Relaxed crystal structures

Lu2MgSn2 (I4/mmm), relaxed in r2SCAN:
{"group": "I4/mmm", "cell": {"a": 4.309, "c": 28.002}, "sites": [["Mg", "4c", 0, 0.5, 0], ["Sn", "4e", 0, 0, 0.0771], ["Lu", "4e", 0, 0, 0.1911], ["Sn", "4e", 0, 0, 0.3003], ["Lu", "4e", 0, 0, 0.4059]]}

SrLa2Mg2Sn3 (P4/mmm), relaxed in r2SCAN:
{"group": "P4/mmm", "cell": {"a": 4.604, "c": 12.017}, "sites": [["Mg", "2f", 0, 0.5, 0], ["Sn", "2g", 0, 0, 0.1729], ["La", "2h", 0.5, 0.5, 0.2328], ["Sr", "1b", 0, 0, 0.5], ["Sn", "1d", 0.5, 0.5, 0.5]]}

Lu2Mg3Sn3 (P4/mmm), relaxed in r2SCAN:
{"group": "P4/mmm", "cell": {"a": 4.279, "c": 11.269}, "sites": [["Mg", "2f", 0, 0.5, 0], ["Sn", "2g", 0, 0, 0.1938], ["Lu", "2h", 0.5, 0.5, 0.2366], ["Mg", "1b", 0, 0, 0.5], ["Sn", "1d", 0.5, 0.5, 0.5]]}

Li6MgSn2 (P-3m1), relaxed in r2SCAN:
{"group": "P-3m1", "cell": {"a": 4.696, "c": 8.424}, "sites": [["Mg", "1a", 0, 0, 0], ["Sn", "2d", "1/3", "2/3", 0.2337], ["Li", "2c", 0, 0, 0.3254], ["Li", "2d", "1/3", "2/3", 0.5734], ["Li", "2d", "1/3", "2/3", 0.8897]]}

Sr3La2Sn3 (Cmcm), relaxed in r2SCAN:
{"group": "Cmcm", "cell": {"a": 16.937, "b": 9.717, "c": 7.208}, "sites": [["Sr", "8e", 0.3395, 0, 0], ["Sr", "4c", 0, 0.2643, 0.25], ["La", "8g", 0.1468, 0.8564, 0.25], ["Sn", "4c", 0, 0.6421, 0.25], ["Sn", "8g", 0.1882, 0.1791, 0.25]]}

Li4Mg4Sn3 (P-3m1), relaxed in r2SCAN:
{"group": "P-3m1", "cell": {"a": 4.722, "c": 11.625}, "sites": [["Sn", "1a", 0, 0, 0], ["Sn", "2d", "1/3", "2/3", 0.678], ["Mg", "2d", "1/3", "2/3", 0.165], ["Mg", "2d", "1/3", "2/3", 0.4258], ["Li", "2d", "1/3", "2/3", 0.9206], ["Li", "2c", 0, 0, 0.2606]]}
